Relaxed structures from a DFT study of Te on S's site in free-standing monolayer 1T-HfS2

They can include metastable forms and reference structures, such as a clean host or a free molecule. Learned potentials proposed many of the starting structures, and made any amorphous part.

A slab (Hf36S71Te, charge -1, net moment 1 μB), relaxed in r2SCAN+rVV10:
108
Lattice="21.7999 0 0 -10.8999 18.8793 0 0 0 19" pbc="T T F"
S 12.722 1.047 7.747
S 10.899 4.193 7.738
S 9.08 7.341 7.745
S 12.72 7.341 7.743
S -3.63 10.486 7.748
S 0.001 10.481 7.744
S 3.631 10.484 7.748
S 7.266 10.49 7.741
S 10.9 10.494 7.747
S 14.535 10.492 7.741
S -1.818 13.635 7.741
S 1.818 13.634 7.738
S 5.454 13.64 7.749
S -0.001 16.782 7.74
S 3.642 16.784 7.746
S 5.429 1.048 7.799
S 9.077 1.047 7.751
S 16.372 1.047 7.79
S 3.625 4.188 7.82
S 7.259 4.191 7.767
S 14.541 4.192 7.761
S 18.179 4.189 7.814
S -1.805 7.324 7.789
S 1.808 7.323 7.791
S 5.444 7.336 7.765
S 16.357 7.338 7.762
S -5.452 13.642 7.755
S 9.086 13.643 7.77
S 12.716 13.644 7.773
S -7.276 16.799 7.802
S -3.641 16.785 7.753
S 7.279 16.798 7.795
S 10.902 16.792 7.825
S 1.784 1.066 7.912
S 20.019 1.067 7.908
S 0.002 4.155 7.906
Hf 7.27 0 9.203
Hf 10.901 -0.001 9.181
Hf 14.533 0 9.195
Hf 5.46 3.147 9.24
Hf 9.085 3.147 9.188
Hf 12.715 3.146 9.184
Hf 16.339 3.148 9.23
Hf -3.639 6.301 9.231
Hf 3.64 6.303 9.236
Hf 7.27 6.294 9.194
Hf 10.9 6.293 9.178
Hf 14.53 6.296 9.189
Hf -5.45 9.441 9.186
Hf -1.817 9.44 9.195
Hf 1.818 9.441 9.195
Hf 5.452 9.441 9.187
Hf 9.084 9.439 9.181
Hf 12.717 9.44 9.181
Hf -7.266 12.585 9.193
Hf -3.632 12.586 9.183
Hf 0.001 12.585 9.177
Hf 3.634 12.586 9.179
Hf 7.267 12.585 9.189
Hf 10.9 12.583 9.199
Hf -9.08 15.723 9.245
Hf -5.449 15.73 9.205
Hf -1.816 15.732 9.181
Hf 1.818 15.732 9.177
Hf 5.45 15.731 9.198
Hf 9.078 15.725 9.241
Hf 1.86 3.172 9.322
Hf 19.942 3.17 9.321
Hf 0.001 6.301 9.266
Hf 10.901 18.831 9.326
Hf -7.257 18.874 9.276
Hf 7.26 18.876 9.269
S 10.902 2.093 10.62
S 14.508 2.092 10.648
S 9.092 5.246 10.625
S 12.711 5.245 10.621
S -3.64 8.416 10.649
S 7.271 8.396 10.625
S 10.901 8.389 10.623
S 14.53 8.394 10.623
S -5.444 11.537 10.624
S -1.814 11.547 10.622
S 1.817 11.547 10.621
S 5.445 11.539 10.622
S 9.08 11.529 10.628
S 12.72 11.528 10.629
S -3.621 14.678 10.627
S 0.002 14.683 10.62
S 3.624 14.678 10.622
S -1.805 17.824 10.625
S 1.809 17.824 10.621
S 3.698 2.09 10.716
S 7.295 2.092 10.655
S 18.101 2.089 10.71
S -1.841 5.306 10.709
S 1.841 5.306 10.712
S 5.474 5.259 10.66
S 16.328 5.257 10.654
S 0.001 8.425 10.657
S 3.641 8.417 10.651
S -7.247 14.662 10.66
S 7.247 14.663 10.655
S 10.9 14.656 10.666
S -9.043 17.78 10.719
S -5.419 17.814 10.668
S 5.42 17.814 10.66
S 9.041 17.779 10.716
Te -0.001 2.1 11.262

A slab (Hf36S71Te, charge -2), relaxed in r2SCAN+rVV10:
108
Lattice="21.7999 0 0 -10.8999 18.8793 0 0 0 19" pbc="T T F"
S 10.901 4.193 7.742
S 0.002 10.483 7.749
S 7.268 10.488 7.741
S 14.535 10.489 7.741
S 3.639 16.784 7.75
S 5.434 1.047 7.795
S 9.081 1.046 7.76
S 12.721 1.047 7.758
S 16.369 1.047 7.791
S 3.627 4.189 7.804
S 7.263 4.193 7.77
S 14.539 4.193 7.768
S 18.178 4.189 7.801
S -1.806 7.327 7.79
S 1.809 7.327 7.791
S 5.449 7.337 7.769
S 9.082 7.339 7.753
S 12.72 7.339 7.753
S 16.355 7.337 7.768
S -3.629 10.486 7.757
S 3.632 10.486 7.757
S 10.902 10.491 7.753
S -5.449 13.639 7.759
S -1.816 13.635 7.754
S 1.819 13.634 7.753
S 5.452 13.638 7.757
S 9.086 13.639 7.769
S 12.717 13.64 7.769
S -7.273 16.797 7.795
S -3.637 16.784 7.753
S 0.001 16.782 7.754
S 7.276 16.796 7.791
S 10.902 16.791 7.804
S 1.788 1.065 7.903
S 20.017 1.066 7.901
S 0.002 4.159 7.901
Hf 7.268 0.001 9.208
Hf 10.902 0 9.195
Hf 14.535 0.001 9.205
Hf 5.458 3.148 9.237
Hf 9.085 3.146 9.197
Hf 12.718 3.146 9.196
Hf 16.344 3.148 9.233
Hf -3.637 6.297 9.233
Hf 3.64 6.298 9.234
Hf 7.27 6.293 9.199
Hf 10.901 6.292 9.191
Hf 14.532 6.294 9.198
Hf -5.449 9.439 9.195
Hf -1.817 9.438 9.204
Hf 1.819 9.438 9.204
Hf 5.452 9.439 9.195
Hf 9.085 9.438 9.191
Hf 12.718 9.439 9.19
Hf -7.265 12.585 9.196
Hf -3.632 12.585 9.194
Hf 0.001 12.584 9.193
Hf 3.635 12.585 9.193
Hf 7.269 12.585 9.195
Hf 10.901 12.583 9.198
Hf -9.08 15.725 9.237
Hf -5.45 15.731 9.208
Hf -1.817 15.733 9.195
Hf 1.819 15.733 9.193
Hf 5.453 15.731 9.205
Hf 9.082 15.725 9.235
Hf 1.86 3.17 9.318
Hf 19.943 3.17 9.317
Hf 0.001 6.299 9.263
Hf 10.902 18.83 9.318
Hf -7.26 18.875 9.267
Hf 7.263 18.876 9.263
S 10.902 2.093 10.633
S 9.09 5.245 10.635
S 12.714 5.245 10.634
S 7.272 8.394 10.634
S 10.902 8.39 10.641
S 14.532 8.393 10.633
S -5.445 11.538 10.632
S -1.816 11.545 10.635
S 1.819 11.545 10.635
S 5.448 11.538 10.632
S 9.084 11.531 10.634
S 12.719 11.531 10.634
S -3.624 14.678 10.637
S 0.002 14.683 10.642
S 3.628 14.678 10.635
S -1.807 17.826 10.637
S 1.811 17.826 10.636
S 3.698 2.088 10.711
S 7.291 2.093 10.667
S 14.512 2.093 10.664
S 18.105 2.087 10.708
S -1.838 5.303 10.708
S 1.841 5.304 10.709
S 5.472 5.256 10.663
S 16.331 5.255 10.661
S -3.639 8.412 10.663
S 0.001 8.419 10.664
S 3.642 8.412 10.664
S -7.25 14.665 10.666
S 7.253 14.665 10.664
S 10.901 14.658 10.662
S -9.042 17.78 10.711
S -5.423 17.815 10.668
S 5.427 17.816 10.664
S 9.044 17.78 10.709
Te 0.001 2.097 11.259

A slab (Hf36S71Te, charge +2, net moment 2 μB), relaxed in HSE06:
108
Lattice="21.8967 0 0 -10.9484 18.9631 0 0 0 19" pbc="T T F"
S 1.824 1.053 7.768
S 20.075 1.053 7.766
S 0.002 4.212 7.766
S 3.779 4.288 7.821
S 18.119 4.288 7.818
S 10.95 16.707 7.822
S 5.511 1.082 7.916
S 16.387 1.083 7.915
S -1.868 7.391 7.915
S 1.871 7.39 7.915
S -7.305 16.809 7.916
S 7.308 16.809 7.915
S 9.136 1.08 7.999
S 12.763 1.08 7.999
S 7.333 4.243 8.019
S 14.565 4.243 8.019
S 5.518 7.388 8.02
S 16.381 7.388 8.019
S -3.678 10.531 7.999
S 0.001 10.539 7.958
S 3.681 10.53 7.999
S -5.492 13.672 7.999
S -1.831 13.691 7.98
S 1.833 13.691 7.98
S 5.494 13.671 8
S 9.134 13.651 8.021
S 12.765 13.651 8.021
S -3.644 16.853 7.958
S 0.001 16.863 7.98
S 3.646 16.853 7.958
S 10.949 4.239 8.058
S 9.137 7.381 8.09
S 12.762 7.381 8.089
S 7.322 10.522 8.059
S 10.95 10.521 8.091
S 14.577 10.522 8.058
Hf 1.963 3.239 9.016
Hf 19.936 3.239 9.011
Hf 10.95 18.804 9.017
Hf 0.002 6.346 9.246
Hf -7.276 18.95 9.249
Hf 7.278 18.949 9.247
Hf 5.535 3.162 9.393
Hf 16.364 3.162 9.392
Hf -3.68 6.371 9.392
Hf 3.683 6.371 9.393
Hf -1.82 9.497 9.383
Hf 1.823 9.498 9.382
Hf -3.643 12.645 9.422
Hf 0.001 12.648 9.405
Hf 3.645 12.645 9.422
Hf -9.094 15.75 9.394
Hf 9.097 15.749 9.393
Hf -5.457 15.797 9.384
Hf -1.818 15.799 9.406
Hf 1.821 15.799 9.406
Hf 5.459 15.797 9.383
Hf -3.636 18.951 9.383
Hf 0.001 18.956 9.422
Hf 3.638 18.951 9.383
Hf 9.142 3.159 9.472
Hf 12.757 3.159 9.472
Hf 7.318 6.33 9.509
Hf 10.95 6.325 9.534
Hf 14.582 6.33 9.508
Hf -5.481 9.496 9.473
Hf 5.483 9.496 9.474
Hf 9.129 9.478 9.535
Hf 12.77 9.478 9.534
Hf -7.289 12.628 9.473
Hf 7.291 12.627 9.474
Hf 10.95 12.622 9.51
S 3.522 2.123 10.664
S 18.378 2.123 10.662
S -1.773 5.146 10.662
S 1.775 5.147 10.664
S -9.201 18.013 10.665
S 9.202 18.013 10.665
S 5.425 5.237 10.848
S 16.474 5.238 10.847
S 0.001 8.359 10.77
S -1.815 11.572 10.839
S 1.817 11.572 10.838
S 0.001 14.749 10.84
S -3.658 14.765 10.839
S 3.66 14.765 10.839
S 10.95 14.807 10.849
S -5.532 17.943 10.772
S -1.842 17.909 10.839
S 1.844 17.909 10.839
S 5.535 17.943 10.771
S 7.26 2.089 10.852
S 10.95 2.085 10.893
S 14.64 2.089 10.852
S 9.112 5.245 10.936
S 12.788 5.245 10.936
S -3.613 8.401 10.852
S 3.614 8.401 10.852
S 7.275 8.426 10.937
S 14.624 8.426 10.936
S -5.454 11.599 10.894
S 5.456 11.599 10.895
S 9.113 11.61 10.938
S 12.787 11.61 10.937
S -7.302 14.793 10.853
S 7.305 14.793 10.853
S 10.95 8.427 10.969
Te 0.001 2.107 11.234

A slab (Hf36S71Te, charge +1, net moment 1 μB), relaxed in HSE06:
108
Lattice="21.8967 0 0 -10.9484 18.9631 0 0 0 19" pbc="T T F"
S 1.787 1.049 7.836
S 20.104 1.047 7.837
S -0.001 4.203 7.789
S 3.71 4.233 7.81
S 18.182 4.234 7.813
S -1.845 7.379 7.815
S 1.84 7.382 7.809
S -3.667 10.532 7.837
S -0.002 10.543 7.816
S 3.664 10.535 7.833
S -5.483 13.687 7.842
S -1.83 13.701 7.836
S 1.827 13.702 7.837
S 5.48 13.688 7.842
S 9.123 13.659 7.845
S 12.772 13.66 7.847
S -7.306 16.84 7.83
S 7.3 16.841 7.832
S 10.947 16.783 7.816
S -3.653 16.862 7.849
S 5.471 1.07 7.871
S 9.122 1.065 7.89
S 12.773 1.065 7.893
S 16.422 1.07 7.877
S 7.299 4.204 7.905
S 10.949 4.205 7.915
S 14.598 4.204 7.911
S 12.77 7.35 7.905
S 5.499 7.368 7.861
S 9.129 7.351 7.901
S 16.398 7.364 7.87
S 7.31 10.514 7.86
S 10.949 10.504 7.875
S 14.586 10.512 7.864
S -0.001 16.867 7.858
S 3.65 16.863 7.852
Hf 1.9 3.225 9.125
Hf 19.99 3.225 9.118
Hf 0.001 6.348 9.229
Hf -1.823 9.496 9.244
Hf 1.823 9.496 9.242
Hf -7.299 18.934 9.25
Hf 10.945 18.851 9.201
Hf 5.502 3.159 9.336
Hf 9.13 3.153 9.346
Hf 12.763 3.153 9.35
Hf 16.391 3.155 9.344
Hf 7.304 6.324 9.338
Hf 14.592 6.322 9.346
Hf -3.661 6.364 9.287
Hf 3.659 6.363 9.276
Hf 5.479 9.488 9.285
Hf 9.125 9.47 9.318
Hf 12.77 9.47 9.321
Hf 16.415 9.488 9.291
Hf -3.649 12.64 9.268
Hf -0.001 12.647 9.261
Hf 3.647 12.64 9.268
Hf 7.296 12.624 9.284
Hf 10.947 12.615 9.294
Hf 14.598 12.625 9.286
Hf -5.471 15.788 9.27
Hf -1.825 15.798 9.28
Hf 1.822 15.797 9.282
Hf 5.469 15.786 9.272
Hf 9.11 15.755 9.274
Hf 12.782 15.756 9.276
Hf -3.651 18.948 9.295
Hf 3.648 18.946 9.299
Hf 7.296 18.932 9.258
Hf -0.001 18.952 9.31
Hf 10.948 6.316 9.353
S -1.81 5.247 10.647
S 1.815 5.258 10.644
S 3.556 2.108 10.688
S 18.343 2.11 10.69
S 5.444 5.27 10.738
S 16.452 5.268 10.747
S -3.631 8.434 10.712
S 0 8.422 10.673
S 3.632 8.434 10.705
S 7.284 8.432 10.747
S -5.466 11.587 10.717
S -1.822 11.583 10.693
S 1.819 11.582 10.692
S 5.464 11.586 10.715
S 9.118 11.584 10.732
S 12.777 11.585 10.734
S -7.296 14.738 10.713
S -3.655 14.744 10.707
S -0.002 14.741 10.708
S 3.652 14.743 10.708
S 7.293 14.736 10.712
S 10.946 14.734 10.71
S -9.123 17.882 10.682
S -5.5 17.903 10.707
S -1.836 17.896 10.73
S 1.831 17.895 10.732
S 5.496 17.901 10.712
S 9.12 17.876 10.682
S 7.276 2.087 10.761
S 10.946 2.087 10.772
S 14.617 2.086 10.767
S 9.114 5.259 10.777
S 12.779 5.258 10.781
S 10.947 8.428 10.765
S 14.611 8.433 10.753
Te 0.013 2.052 11.211

A slab (Hf36S71Te), relaxed in HSE06:
108
Lattice="21.8967 0 0 -10.9484 18.9631 0 0 0 19" pbc="T T F"
S 16.44 1.049 7.797
S 5.459 1.054 7.8
S 9.121 1.054 7.765
S 12.778 1.051 7.764
S 3.648 4.214 7.835
S 7.297 4.215 7.784
S 10.948 4.216 7.766
S 14.601 4.212 7.774
S 18.254 4.21 7.825
S -1.812 7.362 7.797
S 1.821 7.363 7.805
S 5.474 7.376 7.791
S 9.122 7.377 7.776
S 12.772 7.375 7.767
S 16.426 7.374 7.774
S -3.645 10.532 7.764
S 0.005 10.53 7.772
S 3.652 10.532 7.78
S 7.3 10.535 7.782
S 10.946 10.536 7.776
S 14.596 10.535 7.766
S -5.476 13.698 7.766
S -1.821 13.694 7.759
S 1.83 13.693 7.766
S 5.478 13.695 7.78
S 9.122 13.695 7.792
S 12.771 13.697 7.784
S -7.307 16.869 7.801
S -3.652 16.858 7.767
S 0.003 16.854 7.759
S 3.657 16.854 7.772
S 7.307 16.865 7.806
S 10.948 16.857 7.836
S 1.79 1.074 7.901
S 20.109 1.071 7.9
S 0.003 4.173 7.899
Hf 7.304 -0.002 9.204
Hf 5.49 3.16 9.24
Hf 9.128 3.16 9.202
Hf 12.77 3.16 9.197
Hf 16.407 3.161 9.229
Hf -3.657 6.334 9.229
Hf 3.659 6.334 9.244
Hf 7.305 6.323 9.217
Hf 10.949 6.321 9.203
Hf 14.594 6.323 9.203
Hf -5.475 9.485 9.198
Hf -1.824 9.485 9.205
Hf 1.827 9.485 9.215
Hf 5.478 9.484 9.218
Hf 9.125 9.481 9.213
Hf 12.773 9.481 9.203
Hf -7.297 12.639 9.202
Hf -3.647 12.642 9.193
Hf 0.001 12.643 9.197
Hf 3.65 12.642 9.209
Hf 7.299 12.638 9.218
Hf 10.949 12.636 9.218
Hf -9.115 15.789 9.241
Hf -5.47 15.8 9.205
Hf -1.823 15.801 9.192
Hf 1.825 15.801 9.197
Hf 5.473 15.799 9.215
Hf 9.117 15.789 9.245
Hf 0.001 18.961 9.193
Hf 3.647 18.961 9.205
Hf 1.867 3.185 9.311
Hf 20.029 3.185 9.306
Hf 0.001 6.33 9.265
Hf 10.949 18.915 9.311
Hf -7.29 18.958 9.266
Hf 7.291 18.958 9.266
S 7.324 2.098 10.649
S 10.952 2.102 10.63
S 14.578 2.102 10.645
S 9.133 5.265 10.641
S 12.772 5.266 10.634
S -3.655 8.448 10.644
S 7.304 8.43 10.65
S 10.953 8.425 10.639
S 14.599 8.43 10.634
S -5.468 11.589 10.631
S -1.825 11.595 10.632
S 1.821 11.596 10.64
S 5.47 11.59 10.649
S 12.781 11.582 10.641
S -7.279 14.732 10.65
S -3.641 14.745 10.63
S -0.001 14.75 10.629
S 3.641 14.748 10.641
S -1.817 17.904 10.629
S 1.819 17.906 10.632
S 3.71 2.098 10.703
S 18.189 2.1 10.697
S -1.848 5.322 10.697
S 1.846 5.321 10.704
S 5.493 5.275 10.665
S 16.406 5.277 10.651
S 3.654 8.448 10.66
S -0.002 8.455 10.662
S 9.125 11.583 10.65
S 7.283 14.735 10.661
S 10.952 14.729 10.666
S -9.085 17.862 10.703
S -5.448 17.895 10.658
S 5.45 17.899 10.663
S 9.088 17.864 10.705
Te 0 2.107 11.241

A slab (Hf36S71Te, charge +2), relaxed in rev-vdW-DF2:
108
Lattice="21.7761 0 0 -10.888 18.8586 0 0 0 19" pbc="T T F"
S 19.918 1.107 7.724
S 10.931 16.646 7.741
S 1.847 1.107 7.77
S 5.5 1.082 7.847
S 3.723 4.265 7.824
S 7.23 16.73 7.769
S 3.589 16.763 7.85
S 9.079 1.064 7.926
S 12.68 1.086 7.924
S 16.279 1.098 7.861
S 0.016 4.162 7.895
S 7.359 4.248 7.896
S 18.052 4.276 7.881
S 1.82 7.333 7.92
S 5.48 7.35 7.926
S 7.293 10.44 7.941
S 3.627 10.456 7.918
S 9.105 13.531 7.894
S 12.728 13.489 7.937
S 1.782 13.602 7.908
S 5.433 13.579 7.859
S -3.662 16.761 7.946
S -0.034 16.766 7.917
S 10.933 4.231 7.985
S 14.519 4.237 8.012
S -1.852 7.327 8.002
S 9.136 7.355 7.992
S -3.662 10.462 8.047
S -0.027 10.464 7.958
S 10.934 10.455 8.04
S -5.479 13.599 8.035
S -1.849 13.609 7.966
S -7.32 16.795 7.977
S 16.332 7.34 8.082
S 12.739 7.353 8.079
S 14.525 10.467 8.097
Hf 10.829 18.774 8.914
Hf 19.8 3.218 9.124
Hf 1.954 3.222 9.186
Hf 12.685 15.499 9.214
Hf 9.014 15.672 9.235
Hf 7.215 18.825 9.212
Hf 3.703 0.103 9.255
Hf 5.523 3.191 9.281
Hf 3.612 12.568 9.34
Hf 7.232 12.561 9.328
Hf 1.795 15.708 9.337
Hf 5.41 15.698 9.253
Hf 3.612 18.84 9.306
Hf 7.298 0.016 9.379
Hf 10.897 -0.001 9.369
Hf 12.687 3.142 9.436
Hf 16.266 3.118 9.425
Hf 9.099 3.156 9.394
Hf 0.023 6.295 9.357
Hf 3.678 6.338 9.372
Hf 7.292 6.303 9.399
Hf -1.798 9.438 9.441
Hf 1.816 9.435 9.375
Hf 5.453 9.445 9.378
Hf -0.003 12.575 9.399
Hf -5.448 15.736 9.415
Hf -1.823 15.721 9.387
Hf -3.638 6.325 9.521
Hf 10.907 6.289 9.491
Hf 14.516 6.28 9.545
Hf -5.438 9.423 9.543
Hf 9.071 9.407 9.457
Hf 10.835 12.505 9.481
Hf -3.617 12.585 9.452
Hf 12.706 9.415 9.562
Hf -7.217 12.525 9.557
S 9.1 17.82 10.56
S 18.238 2.05 10.697
S 3.728 2.166 10.704
S 7.253 14.698 10.727
S 5.475 17.799 10.709
S 14.534 2.036 10.845
S 7.261 2.117 10.802
S -1.754 5.083 10.79
S 1.839 5.183 10.763
S 5.461 5.239 10.798
S 0.03 8.341 10.846
S 3.634 8.381 10.83
S 1.826 11.524 10.822
S 5.436 11.545 10.804
S 0.003 14.682 10.823
S 3.644 14.681 10.76
S -7.351 14.752 10.845
S 10.877 14.753 10.751
S -1.823 17.824 10.83
S 1.829 17.801 10.79
S -5.505 17.881 10.793
S -9.282 18.38 10.849
S 10.89 2.075 10.854
S 9.062 5.228 10.877
S 12.699 5.203 10.942
S 16.364 5.178 10.924
S 7.241 8.389 10.866
S -1.795 11.532 10.884
S 9.02 11.553 10.88
S -3.647 14.709 10.87
S -3.582 8.368 10.959
S 10.862 8.378 10.954
S 14.532 8.373 10.998
S -5.416 11.545 10.977
S 12.675 11.554 10.959
Te 0.366 1.691 11.276

A slab (Hf64S127Te, charge +2), relaxed in r2SCAN+rVV10:
192
Lattice="29.0665 0 0 -14.5333 25.1724 0 0 0 19" pbc="T T F"
S 27.22 1.108 7.728
S 14.58 22.971 7.747
S 1.846 1.11 7.784
S 5.498 1.078 7.841
S 23.573 1.088 7.832
S 3.719 4.275 7.814
S 9.071 19.882 7.849
S 10.875 23.04 7.758
S 7.233 23.067 7.825
S 9.094 1.05 7.902
S 12.72 1.058 7.92
S 16.341 1.067 7.92
S 19.956 1.078 7.891
S 0.019 4.165 7.907
S 10.946 4.224 7.917
S 7.354 4.252 7.853
S 25.349 4.274 7.852
S 1.818 7.357 7.934
S 5.477 7.383 7.911
S 9.131 7.383 7.933
S 7.262 16.748 7.925
S 10.917 16.729 7.948
S 3.614 16.759 7.944
S 12.737 19.839 7.88
S 16.368 19.792 7.912
S 1.789 19.913 7.927
S 5.426 19.905 7.884
S -3.655 23.064 7.943
S -0.022 23.07 7.922
S 3.606 23.074 7.886
S 14.556 4.222 7.956
S 18.172 4.229 7.972
S 21.79 4.235 7.965
S -1.837 7.343 8.002
S 12.755 7.371 7.983
S 16.376 7.368 8.028
S 23.621 7.354 8.05
S -0.015 10.488 8
S 3.63 10.495 7.965
S 7.287 10.503 7.96
S 10.934 10.503 7.996
S -1.837 13.624 8.033
S 1.798 13.623 7.987
S 5.447 13.622 7.963
S 9.1 13.618 7.977
S 12.746 13.62 8.027
S 14.559 16.741 8.027
S -3.658 16.768 8.033
S -0.026 16.764 7.985
S -9.111 19.914 8.04
S -5.477 19.915 8.003
S -1.846 19.912 7.969
S -10.97 23.115 7.99
S -7.298 23.065 7.955
S 19.998 7.365 8.055
S -3.648 10.485 8.062
S 14.565 10.502 8.051
S 18.187 10.501 8.093
S 21.804 10.492 8.095
S -5.464 13.627 8.084
S 16.372 13.631 8.092
S 19.986 13.631 8.108
S -7.286 16.77 8.076
S 18.171 16.766 8.088
Hf 14.469 25.088 8.926
Hf 27.081 3.228 9.108
Hf 1.97 3.233 9.183
Hf 16.331 21.789 9.187
Hf 9.043 22.001 9.229
Hf 12.653 21.974 9.216
Hf 10.849 25.138 9.19
Hf 3.709 0.117 9.253
Hf 5.55 3.21 9.252
Hf 9.131 3.17 9.326
Hf 7.317 6.33 9.338
Hf 3.69 6.355 9.347
Hf 7.239 18.863 9.32
Hf 10.862 18.85 9.308
Hf 1.802 22.02 9.345
Hf 5.422 22.011 9.298
Hf 3.619 25.164 9.332
Hf 7.234 25.152 9.263
Hf 7.311 0.021 9.353
Hf 10.921 0.008 9.352
Hf 14.536 -0.002 9.354
Hf 16.346 3.146 9.389
Hf 19.953 3.144 9.38
Hf 23.542 3.125 9.366
Hf 12.735 3.154 9.37
Hf 0.024 6.303 9.359
Hf 10.931 6.308 9.384
Hf 14.547 6.297 9.432
Hf 1.827 9.454 9.402
Hf 5.476 9.47 9.383
Hf 9.105 9.453 9.408
Hf 3.633 12.594 9.41
Hf 7.27 12.594 9.407
Hf 10.9 12.577 9.447
Hf 1.809 15.733 9.409
Hf 5.438 15.728 9.38
Hf 9.068 15.722 9.388
Hf 12.699 15.693 9.446
Hf 14.473 18.799 9.44
Hf -3.633 18.881 9.444
Hf -0.009 18.878 9.396
Hf 3.616 18.872 9.351
Hf -9.09 22.048 9.413
Hf -5.451 22.033 9.401
Hf -1.821 22.026 9.378
Hf -3.653 6.342 9.475
Hf 18.167 6.295 9.465
Hf 21.789 6.294 9.481
Hf -1.8 9.449 9.452
Hf 12.732 9.443 9.456
Hf 16.356 9.436 9.504
Hf 19.983 9.436 9.534
Hf -5.456 9.454 9.516
Hf -7.26 12.584 9.545
Hf -3.627 12.59 9.499
Hf 0.002 12.594 9.451
Hf 14.539 12.574 9.508
Hf -9.07 15.708 9.537
Hf -5.445 15.735 9.503
Hf -1.82 15.735 9.456
Hf 16.349 15.707 9.532
Hf -10.859 18.818 9.523
Hf -7.256 18.889 9.467
Hf 18.169 12.575 9.552
S 12.732 24.125 10.535
S 7.284 2.135 10.745
S 25.504 2.059 10.655
S 3.743 2.184 10.675
S 1.855 5.196 10.742
S 5.487 5.252 10.746
S 7.278 20.992 10.718
S 10.891 21.004 10.691
S 14.52 21.047 10.712
S 5.466 24.112 10.736
S 9.106 24.114 10.665
S 21.81 2.042 10.779
S 10.904 2.105 10.787
S 14.536 2.086 10.809
S 18.173 2.068 10.806
S -1.771 5.091 10.759
S 9.093 5.245 10.786
S 12.716 5.232 10.833
S 0.029 8.339 10.844
S 3.653 8.379 10.819
S 7.277 8.387 10.815
S 5.454 11.534 10.841
S 3.638 14.689 10.839
S 7.258 14.695 10.832
S 1.823 17.844 10.824
S 5.451 17.846 10.789
S 9.07 17.855 10.78
S 12.662 17.857 10.843
S -3.643 21.007 10.843
S 0.001 20.991 10.811
S 3.64 20.985 10.769
S -11.004 21.053 10.814
S -1.82 24.135 10.8
S 1.821 24.12 10.782
S -9.14 24.203 10.772
S -5.461 24.157 10.806
S 16.349 5.216 10.865
S 19.987 5.198 10.878
S 23.638 5.18 10.856
S -3.598 8.359 10.924
S 10.897 8.38 10.854
S 14.527 8.372 10.902
S 18.167 8.364 10.94
S 21.816 8.362 10.946
S -1.793 11.519 10.907
S 1.831 11.521 10.859
S 9.075 11.538 10.86
S 12.701 11.532 10.908
S -3.618 14.691 10.926
S 0.012 14.687 10.878
S 10.875 14.697 10.868
S 14.502 14.691 10.933
S -1.811 17.848 10.87
S -5.45 17.86 10.91
S 16.311 17.86 10.912
S -7.297 21.029 10.864
S -12.934 24.727 10.857
S -5.428 11.527 10.962
S 16.341 11.526 10.961
S 19.993 11.527 10.98
S -7.254 14.693 10.971
S 18.164 14.691 10.977
S -9.078 17.858 10.955
Te 0.379 1.687 11.272

A slab (Hf36S71Te, charge +1, net moment 1 μB), relaxed in rev-vdW-DF2:
108
Lattice="21.7761 0 0 -10.888 18.8586 0 0 0 19" pbc="T T F"
S 1.788 1.063 7.842
S 5.443 1.059 7.815
S 9.073 1.06 7.819
S 12.7 1.064 7.821
S 16.331 1.062 7.819
S 19.982 1.056 7.835
S 0.002 4.17 7.834
S 3.665 4.205 7.811
S 7.272 4.193 7.832
S 10.895 4.197 7.846
S 18.112 4.211 7.823
S -1.828 7.329 7.817
S 1.818 7.334 7.794
S 5.465 7.336 7.811
S 9.089 7.328 7.84
S -3.645 10.472 7.82
S -0.005 10.476 7.791
S 3.638 10.475 7.791
S 7.275 10.468 7.811
S 10.901 10.466 7.839
S 14.515 10.468 7.845
S -5.455 13.614 7.819
S -1.823 13.62 7.797
S 1.814 13.621 7.788
S 5.45 13.614 7.792
S 9.082 13.6 7.811
S 12.707 13.607 7.832
S 10.893 16.725 7.812
S -7.269 16.758 7.815
S -3.636 16.767 7.802
S -0.004 16.771 7.797
S 3.628 16.768 7.792
S 7.261 16.76 7.796
S 14.513 4.201 7.853
S 12.711 7.329 7.861
S 16.321 7.332 7.852
Hf 1.868 3.182 9.225
Hf 19.904 3.176 9.208
Hf -1.81 9.438 9.247
Hf 1.819 9.439 9.234
Hf 0.001 12.576 9.238
Hf 3.63 12.572 9.238
Hf -1.813 15.714 9.246
Hf 1.812 15.712 9.238
Hf 5.439 15.707 9.236
Hf 3.624 18.849 9.248
Hf 10.884 18.794 9.228
Hf 5.464 3.147 9.285
Hf 9.077 3.144 9.287
Hf 12.694 3.142 9.296
Hf 16.305 3.137 9.3
Hf -3.637 6.312 9.299
Hf 0.01 6.307 9.259
Hf 3.643 6.311 9.258
Hf 7.267 6.293 9.284
Hf 10.889 6.289 9.308
Hf 14.512 6.29 9.326
Hf -5.447 9.437 9.295
Hf 5.45 9.435 9.252
Hf 9.075 9.428 9.282
Hf 12.701 9.427 9.308
Hf -7.258 12.568 9.288
Hf -3.625 12.574 9.259
Hf 7.258 12.567 9.252
Hf 10.885 12.562 9.283
Hf -5.438 15.711 9.255
Hf 9.059 15.695 9.258
Hf 12.707 15.694 9.284
Hf -7.242 18.848 9.254
Hf 7.247 18.841 9.26
Hf -3.622 18.855 9.256
Hf 0.001 18.854 9.259
S 3.634 2.089 10.712
S 7.259 2.084 10.727
S 10.886 2.08 10.732
S 14.519 2.073 10.734
S 18.158 2.086 10.711
S -1.801 5.236 10.71
S 5.441 5.247 10.72
S 9.069 5.235 10.742
S 16.344 5.232 10.748
S 1.829 5.269 10.697
S -3.61 8.392 10.733
S 0.008 8.391 10.698
S 3.628 8.396 10.7
S 7.252 8.389 10.723
S 10.883 8.384 10.75
S -5.431 11.533 10.732
S -1.805 11.528 10.699
S 1.815 11.527 10.687
S 5.438 11.528 10.698
S 9.064 11.527 10.723
S 12.704 11.53 10.742
S -7.249 14.673 10.727
S -3.625 14.673 10.704
S 0.002 14.667 10.691
S 3.627 14.666 10.688
S 7.245 14.661 10.701
S 10.88 14.665 10.72
S -9.064 17.808 10.713
S -5.444 17.811 10.707
S -1.817 17.804 10.704
S 1.816 17.801 10.699
S 5.44 17.799 10.699
S 9.053 17.782 10.699
S 12.7 5.228 10.758
S 14.525 8.389 10.758
Te 0.02 2.083 11.212
